Relaxed point defects in LiTa3O8 (P21/c)

Each is one defect in a periodic cell, named by the atoms that it adds and removes. Nearby atoms may have rearranged, and its site needn't be the most stable one. Unless it was free, the lattice is the bulk crystal's, which may come from another functional.

Zr in place of one Ta atom (Li8O64Ta23Zr, charge +1), loosely relaxed in r2SCAN:
96
Lattice="7.4633 -5.0443 0.0059 7.4633 5.0443 0.0059 2.9227 0 14.5844" pbc="T T T"
O 9.913 -0.443 0.476
O 2.489 -0.513 0.577
O 6.15 -2.163 0.695
O 6.032 2.871 0.749
Ta 12.754 1.222 1.087
Li 8.779 1.316 1.056
Li 8.831 -3.813 1.183
Ta 5.31 1.175 1.24
O 7.009 0.311 1.411
O 14.552 0.332 1.397
O 11.045 2.065 1.478
O 3.529 2.017 2.052
O 8.498 2.992 2.181
O 8.494 -2.025 2.26
O 4.68 -0.474 2.291
O 12.28 -0.356 2.261
Ta 2.945 -1.391 2.402
Ta 6.802 -1.363 2.407
Zr 10.336 -0.947 2.362
Ta 6.805 3.765 2.369
O 5.874 -2.983 3.142
O 2.03 0.19 3.201
O 9.37 0.525 3.223
O 5.959 2.038 3.174
O 10.827 -2.65 3.506
O 10.55 2.835 4.128
O 6.808 -0.466 4.159
O 14.282 -0.46 4.175
Ta 9.671 -4.029 4.886
Ta 5.848 1.163 4.936
Ta 13.279 1.166 4.904
Ta 9.669 1.264 4.945
O 8.054 -2.961 5.013
O 11.574 0.424 4.983
O 4.144 0.417 5.069
O 7.928 2.095 5.114
O 5.679 -2.246 5.843
O 9.147 -0.441 5.79
O 5.579 2.82 5.875
O 9.07 4.578 5.854
Li 3.863 -1.33 6.198
Ta 7.467 -1.332 6.155
Ta 7.332 3.713 6.207
Li 11.284 -1.237 6.327
O 10.233 -3.037 6.642
O 6.549 0.301 6.584
O 13.951 0.336 6.594
O 10.215 2.02 6.748
O 7.692 -1.99 7.871
O 7.625 3.035 7.897
O 3.877 -0.304 7.991
O 11.342 -0.298 8.012
Ta 10.424 -3.718 8.385
Li 6.608 1.282 8.458
Ta 10.428 1.329 8.474
Li 14.065 1.324 8.458
O 8.765 -4.638 8.74
O 12.218 -2.817 8.706
O 12.223 2.237 8.733
O 8.758 0.42 8.779
O 9.897 -2.077 9.53
O 6.262 -0.468 9.547
O 13.708 -0.472 9.558
O 9.889 2.976 9.567
Ta 4.545 -1.171 9.667
Ta 8.162 -1.182 9.74
Ta 11.999 -1.194 9.663
Ta 8.151 3.871 9.733
O 3.571 0.48 10.416
O 11.028 0.47 10.429
O 7.317 -2.835 10.46
O 7.318 2.217 10.5
O 11.996 -2.058 11.443
O 8.259 -0.318 11.435
O 15.725 -0.308 11.41
O 12.003 2.998 11.442
Ta 11.023 -3.73 12.209
Ta 7.422 1.341 12.173
Ta 11.032 1.347 12.208
Ta 14.874 1.343 12.151
O 9.326 -2.992 12.312
O 5.681 0.442 12.326
O 13.134 0.457 12.294
O 9.317 2.049 12.356
O 6.82 -2.11 13.116
O 14.272 -2.093 13.125
O 3.347 -0.31 13.148
O 10.793 -0.292 13.132
Ta 5.153 -1.194 13.449
Li 8.954 -1.204 13.432
Ta 12.582 -1.217 13.374
Li 8.951 3.819 13.439
O 11.708 -2.843 13.878
O 11.696 2.218 13.871
O 15.399 0.526 13.979
O 7.834 0.618 14.097

Zr in place of one Ta atom (Li8O64Ta23Zr, atomic moments summing to 0.8 μB), loosely relaxed in r2SCAN:
96
Lattice="7.4633 -5.0443 0.0059 7.4633 5.0443 0.0059 2.9227 0 14.5844" pbc="T T T"
O 2.468 -0.516 0.57
O 9.95 -0.509 0.572
O 6.12 -2.202 0.675
O 6.122 2.869 0.697
Li 8.867 -3.802 1.136
Ta 5.184 1.247 1.116
Ta 12.682 1.233 1.118
Li 8.976 1.273 1.187
O 14.5 0.333 1.42
O 7.098 0.454 1.434
O 3.559 2.141 1.451
O 11.014 2.135 1.472
O 8.617 -2.109 2.228
O 4.695 -0.397 2.236
O 12.17 -0.445 2.241
O 8.517 3.05 2.256
Ta 6.796 3.759 2.345
Ta 2.966 -1.3 2.426
Ta 10.393 -1.322 2.442
Zr 6.813 -1.426 2.476
O 5.896 2.001 3.105
O 5.776 -3.08 3.151
O 2.135 0.344 3.185
O 9.562 0.336 3.185
O 10.58 -2.185 4.136
O 10.528 2.85 4.111
O 14.266 -0.459 4.159
O 6.837 -0.395 4.245
Ta 9.69 -3.819 4.864
Ta 9.685 1.207 4.872
O 7.951 -2.922 5.013
O 4.134 0.482 5.043
Ta 5.842 1.197 4.957
Ta 13.288 1.181 4.952
O 11.58 0.47 5.063
O 7.957 2.1 5.052
O 9.086 -0.393 5.84
O 5.625 2.861 5.85
O 9.092 4.661 5.818
O 5.621 -2.204 5.855
Li 3.762 -1.291 6.129
Li 11.22 -1.297 6.133
Ta 7.405 -1.277 6.171
Ta 7.432 3.751 6.158
O 6.492 0.349 6.64
O 13.986 0.333 6.609
O 10.184 -3.054 6.722
O 10.186 1.996 6.722
O 7.643 -1.999 7.876
O 7.656 3.05 7.866
O 3.867 -0.346 7.996
O 11.33 -0.341 8.002
Ta 10.435 -3.755 8.426
Ta 10.423 1.29 8.426
Li 6.618 1.292 8.485
Li 14.077 1.291 8.462
O 12.222 -2.851 8.729
O 12.216 2.189 8.735
O 8.76 -4.653 8.77
O 8.757 0.386 8.773
O 9.892 -2.107 9.548
O 9.886 2.939 9.55
O 6.242 -0.501 9.561
O 13.706 -0.498 9.555
Ta 4.534 -1.219 9.666
Ta 8.151 -1.224 9.721
Ta 11.997 -1.214 9.668
Ta 8.153 3.838 9.714
O 3.576 0.438 10.432
O 11.033 0.433 10.446
O 7.318 -2.869 10.47
O 7.31 2.174 10.458
O 11.999 -2.078 11.446
O 8.259 -0.346 11.404
O 15.715 -0.346 11.406
O 11.997 2.957 11.447
Ta 7.43 1.309 12.138
Ta 11.04 -3.732 12.215
Ta 11.041 1.304 12.221
Ta 14.884 1.304 12.166
O 9.329 -3.023 12.319
O 5.694 0.42 12.33
O 13.14 0.416 12.329
O 9.33 2.022 12.321
O 6.812 -2.135 13.101
O 14.281 -2.145 13.113
O 3.357 -0.325 13.145
O 10.815 -0.321 13.189
Li 8.956 -1.263 13.443
Li 8.971 3.814 13.444
Ta 5.147 -1.225 13.452
Ta 12.619 -1.226 13.466
O 11.709 -2.859 13.877
O 11.706 2.19 13.881
O 7.95 0.509 14.005
O 15.376 0.511 13.996

Zr in place of one Ta atom (Li8O64Ta23Zr, charge +3), loosely relaxed in r2SCAN:
96
Lattice="7.4633 -5.0443 0.0059 7.4633 5.0443 0.0059 2.9227 0 14.5844" pbc="T T T"
O 2.462 -0.476 0.479
O 9.907 -0.477 0.617
O 6.124 -2.18 0.687
O 6.156 2.906 0.686
Li 8.805 -3.747 1.117
Ta 12.711 1.207 1.117
Ta 5.235 1.291 1.128
Li 8.81 1.254 1.082
O 14.486 0.344 1.434
O 7.017 0.361 1.413
O 11.022 2.141 1.465
O 3.57 2.189 1.527
Ta 2.967 -1.247 2.186
O 4.692 -0.376 2.217
O 8.498 -1.985 2.251
Ta 6.783 -1.284 2.311
O 12.141 -0.376 2.288
O 8.546 3.009 2.253
Ta 6.834 3.731 2.351
Ta 10.404 -1.272 2.459
O 5.804 -2.939 3.136
O 2.083 0.368 3.065
O 5.844 2.127 3.131
O 9.523 0.349 3.309
O 6.751 -0.403 4.122
O 14.284 -0.45 4.139
O 10.627 3.061 4.067
O 10.436 -2.119 4.182
Ta 9.63 -3.846 4.71
Ta 9.809 1.565 4.711
Ta 13.27 1.126 4.833
O 7.886 -3.024 4.917
Ta 5.84 1.304 4.935
O 11.524 0.479 5.011
O 7.977 2.156 4.998
O 4.081 0.669 5.125
O 1.684 -0.35 5.819
O 5.449 -2.299 5.875
O 5.668 2.929 5.864
Zr 7.13 -1.356 5.961
Li 3.754 -1.095 6.133
Li 11.52 -1.189 6.218
Ta 7.473 3.792 6.186
O 6.561 0.444 6.546
O 13.977 0.352 6.562
O 10.052 1.789 6.67
O 9.962 -2.878 6.822
O 9.132 -1.721 7.074
O 7.9 -2.072 7.832
O 7.699 3.056 7.869
O 11.357 -0.354 8.007
O 3.901 -0.324 7.979
Li 13.978 1.107 8.442
Ta 10.396 1.235 8.437
Li 6.638 1.278 8.399
Ta 10.47 -3.841 8.685
O 12.222 -2.836 8.699
O 12.235 2.148 8.659
O 8.769 -4.672 8.792
O 8.751 0.341 8.8
O 6.311 -0.619 9.463
O 9.936 2.924 9.521
O 9.916 -2.119 9.623
Ta 4.574 -1.304 9.61
O 13.739 -0.512 9.569
Ta 12.028 -1.222 9.693
Ta 8.164 3.779 9.746
Ta 8.191 -1.197 9.891
O 3.598 0.432 10.414
O 11.034 0.437 10.418
O 7.33 -2.881 10.456
O 7.325 2.154 10.463
O 15.747 -0.359 11.414
O 12.03 2.959 11.414
O 12.027 -2.083 11.454
O 8.285 -0.334 11.514
Ta 11.02 1.3 12.204
Ta 14.893 1.275 12.15
Ta 7.402 1.378 12.21
Ta 11.052 -3.703 12.266
O 9.33 -3.019 12.315
O 5.688 0.433 12.284
O 13.139 0.417 12.332
O 9.325 2.046 12.311
O 6.829 -2.14 13.083
O 14.268 -2.094 13.142
O 3.36 -0.323 13.114
O 10.806 -0.32 13.157
Ta 5.16 -1.246 13.342
Li 8.921 -1.216 13.425
Li 9.021 3.835 13.422
Ta 12.597 -1.177 13.493
O 11.7 2.199 13.842
O 11.697 -2.835 13.9
O 15.377 0.52 14.001
O 7.891 0.571 14.023

Zr in place of one Ta atom (Li8O64Ta23Zr, charge +2, atomic moments summing to 0.9 μB), loosely relaxed in r2SCAN:
96
Lattice="7.4633 -5.0443 0.0059 7.4633 5.0443 0.0059 2.9227 0 14.5844" pbc="T T T"
O 9.893 -0.492 0.529
O 2.526 -0.698 0.615
O 5.99 -2.213 0.733
O 6.187 2.788 0.696
Li 8.643 1.166 0.907
Li 8.917 -3.772 1.064
Ta 12.928 1.048 1.123
Ta 5.26 1.165 1.053
O 7.013 0.267 1.42
O 14.615 0.254 1.365
O 3.535 1.952 1.373
O 10.861 1.712 2.023
O 12.331 -0.506 2.218
O 8.449 -1.986 2.295
Zr 10.488 -1.463 2.339
O 4.661 -0.456 2.268
O 8.54 2.993 2.299
Ta 6.731 -1.337 2.402
Ta 6.792 3.637 2.434
Ta 2.841 -1.074 2.567
O 10.169 0.856 2.827
O 5.803 -3.036 3.12
O 5.826 2.055 3.138
O 2.049 0.45 3.216
O 6.755 -0.42 4.137
O 14.278 -0.426 4.148
O 10.516 -2.167 4.22
O 10.507 3.012 4.215
Ta 13.316 1.225 4.942
Ta 9.699 -3.699 5.013
O 7.902 -2.925 5.05
O 11.562 0.54 4.982
Ta 5.81 1.231 4.951
O 7.948 2.156 5.044
O 4.108 0.502 5.061
Ta 9.756 1.438 5.128
O 9.034 -0.294 5.583
O 5.619 -2.161 5.847
O 5.605 2.876 5.851
O 9.045 4.708 5.857
Ta 7.394 -1.251 6.133
Li 11.275 -1.286 6.137
Li 3.855 -1.178 6.207
Ta 7.403 3.789 6.187
O 6.504 0.373 6.593
O 13.911 0.354 6.608
O 10.168 -2.997 6.786
O 10.198 2.072 6.811
O 7.688 -1.941 7.826
O 7.657 3.056 7.872
O 3.873 -0.334 8.011
O 11.335 -0.341 8
Ta 10.422 -3.769 8.494
Li 6.625 1.291 8.476
Li 14.065 1.291 8.478
Ta 10.455 1.248 8.573
O 12.236 -2.862 8.724
O 12.238 2.202 8.737
O 8.75 -4.654 8.782
O 8.762 0.398 8.759
O 9.901 -2.104 9.567
O 6.257 -0.492 9.551
O 13.713 -0.497 9.565
O 9.901 2.94 9.584
Ta 4.554 -1.211 9.672
Ta 8.15 -1.225 9.721
Ta 12.022 -1.25 9.664
Ta 8.15 3.821 9.728
O 3.571 0.443 10.43
O 11.03 0.444 10.411
O 7.306 2.17 10.45
O 7.318 -2.873 10.451
O 12.003 -2.096 11.44
O 15.729 -0.361 11.421
O 8.267 -0.346 11.385
O 12.017 2.961 11.453
Ta 7.418 1.308 12.133
Ta 14.886 1.289 12.137
Ta 11.035 -3.744 12.228
Ta 11.031 1.304 12.215
O 9.322 -3.041 12.328
O 5.686 0.404 12.335
O 13.143 0.409 12.304
O 9.323 2.019 12.309
O 6.82 -2.168 13.108
O 14.281 -2.156 13.112
O 10.806 -0.332 13.129
O 3.371 -0.335 13.165
Li 8.939 -1.269 13.395
Ta 5.166 -1.249 13.427
Ta 12.615 -1.228 13.43
Li 8.988 3.775 13.376
O 11.689 -2.856 13.881
O 11.7 2.169 13.86
O 7.939 0.463 13.955
O 15.375 0.492 14.013

Zr in place of one Ta atom (Li16O128Ta47Zr, charge -1), relaxed in r2SCAN:
192
Lattice="7.4633 -10.0887 0.0059 7.4633 10.0887 0.0059 2.9227 0 14.5844" pbc="T T T"
O 9.927 -5.518 0.535
O 2.47 -0.531 0.579
O 9.935 -0.518 0.579
O 9.936 4.527 0.576
O 6.124 -7.217 0.707
O 6.146 -2.182 0.71
O 6.156 2.866 0.697
O 6.165 7.93 0.709
Ta 5.236 -3.811 1.139
Ta 5.225 1.245 1.129
Ta 12.7 1.239 1.144
Ta 5.26 6.283 1.129
Li 8.86 -3.811 1.183
Li 8.881 1.242 1.161
Li 1.461 1.263 1.168
Li 8.913 6.297 1.156
O 7.022 -4.713 1.438
O 7.043 0.332 1.443
O 14.497 0.351 1.446
O 3.556 2.057 1.428
O 7.086 5.405 1.406
O 3.565 -2.908 1.482
O 11.054 -2.899 1.483
O 11.022 2.132 1.486
O 4.81 4.68 2.242
O 8.466 -7.105 2.273
O 4.685 -5.457 2.257
O 8.523 -2.004 2.259
O 4.713 -0.424 2.257
O 12.167 -0.416 2.268
O 8.514 3.043 2.255
O 8.526 8.078 2.267
Ta 6.801 -6.349 2.384
Ta 2.968 -1.3 2.441
Ta 6.807 -1.292 2.373
Ta 10.43 -1.31 2.439
Ta 14.282 -1.287 2.381
Ta 10.412 3.731 2.437
Ta 6.795 3.783 2.351
Zr 10.439 -6.339 2.457
O 5.844 -2.958 3.149
O 13.326 -2.942 3.149
O 5.833 2.104 3.139
O 9.497 -4.615 3.185
O 2.129 0.342 3.187
O 9.593 0.352 3.182
O 13.288 2.087 3.158
O 9.59 5.395 3.185
O 3.073 -2.176 4.122
O 10.535 -2.157 4.131
O 10.527 2.873 4.127
O 6.799 -5.481 4.167
O 6.809 -0.429 4.157
O 14.28 -0.428 4.166
O 3.079 2.842 4.24
O 6.828 4.614 4.153
Ta 5.851 -3.815 4.927
Ta 9.681 -3.822 4.852
Ta 2.24 1.24 4.861
Ta 5.838 1.226 4.91
Ta 9.696 1.214 4.866
Ta 13.318 1.225 4.937
Ta 5.845 6.266 4.912
Ta 9.696 6.259 4.868
O 11.591 -4.534 5.012
O 11.601 0.511 5.05
O 7.956 2.105 5.037
O 11.603 5.555 5.049
O 7.958 7.147 5.044
O 7.938 -7.992 5.06
O 7.942 -2.927 5.052
O 4.142 0.482 5.052
O 9.078 -5.416 5.834
O 1.63 -0.397 5.84
O 9.086 -0.383 5.824
O 9.094 4.656 5.825
O 5.619 -2.181 5.872
O 13.092 -2.196 5.863
O 5.628 2.856 5.861
O 13.081 2.858 5.879
Li 11.212 -6.359 6.126
Li 3.764 -1.285 6.149
Li 11.241 -1.284 6.146
Li 11.234 3.763 6.147
Ta 7.417 -6.328 6.166
Ta 7.41 -1.277 6.169
Ta 14.897 -1.281 6.171
Ta 7.418 3.759 6.156
O 6.505 -4.699 6.598
O 13.965 0.335 6.606
O 6.51 0.355 6.589
O 6.507 5.385 6.585
O 10.192 -3.027 6.734
O 10.188 2.005 6.726
O 10.188 7.045 6.728
O 10.169 -8.105 6.752
O 7.653 -7.03 7.876
O 7.654 -1.983 7.874
O 7.66 3.059 7.867
O 7.657 8.097 7.877
O 11.329 -5.38 7.994
O 3.87 -0.338 8.004
O 11.333 -0.33 8.001
O 11.333 4.713 8.003
Li 6.613 -3.746 8.446
Ta 10.429 -3.745 8.42
Ta 2.962 1.291 8.439
Li 6.612 1.3 8.443
Ta 10.428 1.301 8.426
Li 6.611 6.339 8.438
Ta 10.426 6.344 8.43
Li 14.076 1.295 8.452
O 4.759 -2.848 8.729
O 12.223 -2.846 8.732
O 4.756 2.197 8.726
O 12.222 2.199 8.732
O 8.755 -4.643 8.777
O 8.758 0.401 8.773
O 16.215 0.398 8.795
O 8.757 5.443 8.774
O 6.243 4.548 9.546
O 9.892 -7.134 9.558
O 6.242 -5.536 9.553
O 9.895 -2.089 9.554
O 6.245 -0.492 9.553
O 13.705 -0.496 9.56
O 9.895 2.955 9.551
O 9.894 7.996 9.557
Ta 11.993 -6.254 9.665
Ta 8.15 -6.247 9.723
Ta 4.536 -1.213 9.668
Ta 8.153 -1.204 9.724
Ta 11.994 -1.212 9.669
Ta 15.611 -1.212 9.731
Ta 8.147 3.835 9.722
Ta 11.995 3.835 9.67
O 11.04 -4.597 10.439
O 3.578 0.439 10.443
O 11.039 0.448 10.441
O 11.038 5.49 10.441
O 7.321 -2.858 10.473
O 14.782 -2.862 10.479
O 7.326 2.183 10.471
O 14.784 2.187 10.481
O 8.257 -5.38 11.413
O 4.545 -2.079 11.445
O 12.006 -2.072 11.447
O 8.262 -0.336 11.408
O 15.719 -0.34 11.42
O 4.537 2.962 11.43
O 12.007 2.968 11.447
O 8.259 4.709 11.407
Ta 7.431 -3.726 12.162
Ta 11.047 -3.732 12.217
Ta 3.586 1.315 12.22
Ta 7.431 1.318 12.168
Ta 11.05 1.312 12.219
Ta 14.893 1.315 12.167
Ta 7.428 6.359 12.162
Ta 11.047 6.357 12.22
O 9.336 -8.062 12.335
O 13.147 -4.608 12.325
O 9.336 -3.015 12.332
O 5.688 0.432 12.334
O 13.149 0.432 12.338
O 9.34 2.03 12.327
O 13.15 5.477 12.335
O 9.339 7.077 12.327
O 10.816 -5.369 13.143
O 6.824 -2.121 13.109
O 14.287 -2.123 13.115
O 6.827 2.924 13.101
O 14.286 2.922 13.113
O 3.361 -0.325 13.154
O 10.823 -0.322 13.158
O 10.823 4.72 13.153
Li 8.965 -6.268 13.44
Li 8.972 -1.227 13.442
Li 16.433 -1.223 13.447
Li 8.969 3.819 13.435
Ta 12.616 -6.26 13.462
Ta 5.154 -1.221 13.461
Ta 12.615 -1.224 13.465
Ta 12.617 3.823 13.462
O 11.709 -7.895 13.886
O 11.707 -2.853 13.887
O 11.712 2.192 13.887
O 11.713 7.234 13.886
O 7.919 -4.508 14.012
O 7.938 0.527 14
O 15.383 0.535 14.02
O 7.936 5.584 14.003

W in place of one Ta atom (Li8O64Ta23W, charge -1, atomic moments summing to 1.9 μB), loosely relaxed in r2SCAN:
96
Lattice="7.4633 -5.0443 0.0059 7.4633 5.0443 0.0059 2.9227 0 14.5844" pbc="T T T"
O 9.95 -0.514 0.548
O 2.461 -0.525 0.571
O 6.132 -2.196 0.713
O 6.169 2.85 0.692
Ta 5.237 1.237 1.148
Li 8.904 -3.787 1.183
Ta 12.672 1.211 1.158
Li 8.856 1.253 1.181
O 7.039 0.324 1.444
O 14.507 0.341 1.433
O 3.598 2.134 1.474
O 11.018 2.132 1.483
O 12.225 -0.433 2.246
O 8.493 -2.03 2.279
O 4.689 -0.422 2.251
O 8.505 3.027 2.266
Ta 2.936 -1.299 2.444
Ta 6.8 -1.32 2.37
W 10.387 -1.287 2.378
Ta 6.777 3.763 2.367
O 5.85 2.076 3.139
O 5.827 -2.975 3.153
O 2.129 0.337 3.18
O 9.631 0.35 3.203
O 10.462 -2.201 4.093
O 10.528 2.867 4.13
O 6.805 -0.446 4.165
O 14.284 -0.441 4.173
Ta 9.726 -3.781 4.861
Ta 5.858 1.225 4.921
Ta 9.7 1.208 4.867
Ta 13.314 1.213 4.937
O 4.146 0.5 5.042
O 7.944 2.096 5.048
O 7.936 -2.953 5.071
O 11.608 0.493 5.062
O 9.087 -0.395 5.831
O 9.087 4.645 5.816
O 5.613 -2.193 5.871
O 5.62 2.854 5.861
Li 3.768 -1.282 6.127
Li 11.244 -1.283 6.141
Ta 7.413 -1.29 6.151
Ta 7.437 3.764 6.153
O 6.51 0.342 6.598
O 13.972 0.335 6.612
O 10.192 -3.043 6.737
O 10.195 1.995 6.732
O 7.652 -1.986 7.873
O 7.66 3.054 7.876
O 3.871 -0.341 7.996
O 11.334 -0.341 8.004
Ta 10.426 -3.758 8.435
Li 6.614 1.292 8.435
Ta 10.433 1.294 8.43
Li 14.078 1.288 8.444
O 12.227 -2.854 8.737
O 12.228 2.194 8.738
O 8.761 -4.652 8.781
O 8.764 0.396 8.776
O 9.895 -2.1 9.551
O 6.244 -0.491 9.554
O 13.706 -0.495 9.56
O 9.899 2.945 9.554
Ta 4.536 -1.212 9.665
Ta 8.15 -1.216 9.713
Ta 11.998 -1.218 9.667
Ta 8.146 3.814 9.718
O 3.577 0.441 10.436
O 11.038 0.44 10.439
O 7.327 -2.86 10.476
O 7.331 2.18 10.48
O 12.002 -2.081 11.445
O 8.256 -0.341 11.399
O 15.715 -0.339 11.408
O 12.006 2.964 11.445
Ta 11.045 -3.737 12.229
Ta 7.432 1.298 12.181
Ta 11.044 1.311 12.216
Ta 14.895 1.305 12.171
O 9.337 -3.014 12.329
O 5.682 0.419 12.327
O 13.145 0.435 12.323
O 9.337 2.033 12.324
O 6.818 -2.125 13.104
O 14.28 -2.13 13.098
O 3.352 -0.333 13.145
O 10.813 -0.325 13.149
Ta 12.614 -1.221 13.449
Li 8.967 3.812 13.446
Ta 5.152 -1.229 13.457
Li 8.967 -1.238 13.46
O 11.711 -2.864 13.885
O 11.708 2.184 13.882
O 7.922 0.528 14
O 15.381 0.532 14.008

W in place of one Ta atom (Li8O64Ta23W, charge -3), loosely relaxed in r2SCAN:
96
Lattice="7.4633 -5.0443 0.0059 7.4633 5.0443 0.0059 2.9227 0 14.5844" pbc="T T T"
O 6.099 -2.262 0.579
O 2.445 -0.541 0.577
O 9.931 -0.513 0.563
O 6.131 2.859 0.693
Ta 12.67 1.174 1.126
Li 8.863 -3.868 1.183
Ta 5.247 1.235 1.175
Li 8.894 1.218 1.171
O 7.034 0.284 1.304
O 14.453 0.273 1.415
O 3.555 2.108 1.459
O 11.007 2.09 1.471
O 8.526 -2.105 2.163
Ta 6.804 -1.369 2.227
O 4.707 -0.479 2.198
O 12.135 -0.466 2.254
O 8.508 3.009 2.261
Ta 6.777 3.687 2.43
Ta 2.952 -1.352 2.491
Ta 10.394 -1.355 2.451
O 5.836 -3.002 3.046
O 5.882 2.039 3.097
O 2.175 0.317 3.19
O 9.531 0.28 3.202
O 6.849 -0.547 3.93
O 10.554 -2.18 4.109
O 14.261 -0.391 4.146
O 10.486 2.81 4.125
Ta 9.725 -3.865 4.925
Ta 9.549 1.086 4.935
Ta 13.324 1.313 4.918
O 8.024 -2.929 5.014
O 11.623 0.588 5.029
O 7.921 2.216 5.01
O 4.228 0.515 5.075
Ta 6.084 1.049 5.054
O 5.659 -2.078 5.791
O 9.07 4.664 5.825
W 7.381 -0.986 5.903
O 5.626 2.898 5.911
O 9.31 -0.502 5.995
Li 3.758 -1.258 6.078
Li 11.256 -1.298 6.109
Ta 7.293 3.78 6.157
O 13.957 0.422 6.599
O 10.135 2.008 6.734
O 10.235 -3.056 6.751
O 6.582 0.48 6.903
O 7.652 -1.819 7.833
O 7.649 3.123 7.897
O 3.871 -0.329 8.017
O 11.364 -0.308 8.021
Li 14.096 1.386 8.333
Ta 10.44 -3.731 8.447
Ta 10.443 1.32 8.42
Li 6.617 1.358 8.575
O 12.236 2.226 8.729
O 8.764 -4.612 8.789
O 12.239 -2.836 8.778
O 8.795 0.463 8.845
Ta 8.114 -1.241 9.53
O 9.917 -2.074 9.553
O 13.698 -0.467 9.587
O 6.212 -0.445 9.635
O 9.9 2.971 9.559
Ta 4.529 -1.192 9.682
Ta 11.991 -1.191 9.686
Ta 8.143 3.836 9.704
O 7.329 -2.841 10.457
O 3.566 0.454 10.46
O 11.05 0.465 10.457
O 7.326 2.215 10.493
O 8.232 -0.317 11.383
O 15.717 -0.307 11.399
O 11.998 -2.074 11.463
O 11.989 2.967 11.459
Ta 7.459 1.227 12.146
Ta 14.89 1.324 12.144
Ta 11.043 -3.725 12.245
Ta 11.031 1.308 12.235
O 9.328 -3.008 12.331
O 13.142 0.439 12.331
O 9.334 2.053 12.341
O 5.659 0.436 12.352
O 6.806 -2.118 13.096
O 14.282 -2.12 13.106
O 10.813 -0.33 13.144
O 3.337 -0.324 13.16
Li 8.947 -1.225 13.404
Ta 5.138 -1.224 13.469
Ta 12.652 -1.232 13.452
Li 8.92 3.795 13.454
O 11.704 -2.851 13.896
O 11.705 2.18 13.899
O 15.353 0.499 13.979
O 7.908 0.551 14.008

W in place of one Ta atom (Li8O64Ta23W, charge -2, atomic moments summing to 2.8 μB), loosely relaxed in r2SCAN:
96
Lattice="7.4633 -5.0443 0.0059 7.4633 5.0443 0.0059 2.9227 0 14.5844" pbc="T T T"
O 9.953 -0.515 0.511
O 2.461 -0.525 0.563
O 6.135 -2.192 0.712
O 6.179 2.85 0.692
Li 8.912 -3.775 1.198
Ta 5.216 1.232 1.155
Ta 12.668 1.215 1.176
Li 8.858 1.257 1.189
O 14.531 0.354 1.426
O 3.606 2.106 1.442
O 7.057 0.324 1.451
O 11.015 2.134 1.483
O 8.482 -2.038 2.282
O 4.686 -0.424 2.256
O 12.269 -0.402 2.266
O 8.508 3.037 2.27
Ta 6.772 3.775 2.347
Ta 6.8 -1.312 2.361
W 10.378 -1.258 2.359
Ta 2.93 -1.294 2.457
O 5.847 2.075 3.137
O 5.825 -2.974 3.155
O 2.123 0.344 3.176
O 9.59 0.376 3.232
O 10.487 -2.217 4.113
O 10.544 2.889 4.139
O 6.803 -0.448 4.178
O 14.291 -0.442 4.18
Ta 9.747 -3.755 4.851
Ta 5.849 1.229 4.925
Ta 9.695 1.222 4.862
Ta 13.314 1.217 4.941
O 7.932 -2.945 5.072
O 4.151 0.477 5.058
O 11.603 0.498 5.063
O 7.937 2.105 5.052
O 9.08 -0.392 5.847
O 9.089 4.639 5.837
O 5.604 -2.197 5.876
O 5.612 2.854 5.861
Li 3.759 -1.277 6.114
Ta 7.414 -1.284 6.143
Li 11.247 -1.272 6.127
Ta 7.449 3.775 6.144
O 6.506 0.347 6.601
O 13.964 0.336 6.615
O 10.192 -3.044 6.745
O 10.198 2.007 6.755
O 7.647 -1.988 7.876
O 7.655 3.056 7.878
O 3.871 -0.347 7.997
O 11.335 -0.345 7.998
Ta 10.422 -3.764 8.434
Li 6.614 1.29 8.423
Ta 10.433 1.291 8.434
Li 14.081 1.283 8.436
O 12.228 -2.86 8.733
O 12.234 2.188 8.745
O 8.76 -4.653 8.785
O 8.766 0.392 8.78
O 9.898 -2.102 9.548
O 6.24 -0.488 9.551
O 13.702 -0.495 9.56
O 9.902 2.945 9.557
Ta 4.537 -1.216 9.663
Ta 8.142 -1.23 9.702
Ta 11.997 -1.223 9.659
Ta 8.136 3.798 9.711
O 3.576 0.435 10.436
O 11.041 0.434 10.439
O 7.333 -2.861 10.484
O 7.338 2.175 10.478
O 11.995 -2.095 11.429
O 8.248 -0.344 11.388
O 15.712 -0.341 11.403
O 12.006 2.962 11.444
Ta 11.046 -3.743 12.232
Ta 7.439 1.285 12.192
Ta 11.044 1.308 12.216
Ta 14.902 1.291 12.184
O 9.341 -3.014 12.328
O 5.677 0.416 12.327
O 13.142 0.437 12.315
O 9.34 2.036 12.322
O 6.818 -2.127 13.103
O 14.279 -2.134 13.08
O 3.347 -0.342 13.142
O 10.802 -0.329 13.136
Ta 12.609 -1.224 13.427
Ta 5.154 -1.232 13.458
Li 8.966 -1.248 13.474
Li 8.964 3.803 13.462
O 11.709 -2.87 13.882
O 11.71 2.176 13.882
O 7.927 0.52 13.991
O 15.385 0.534 14.01
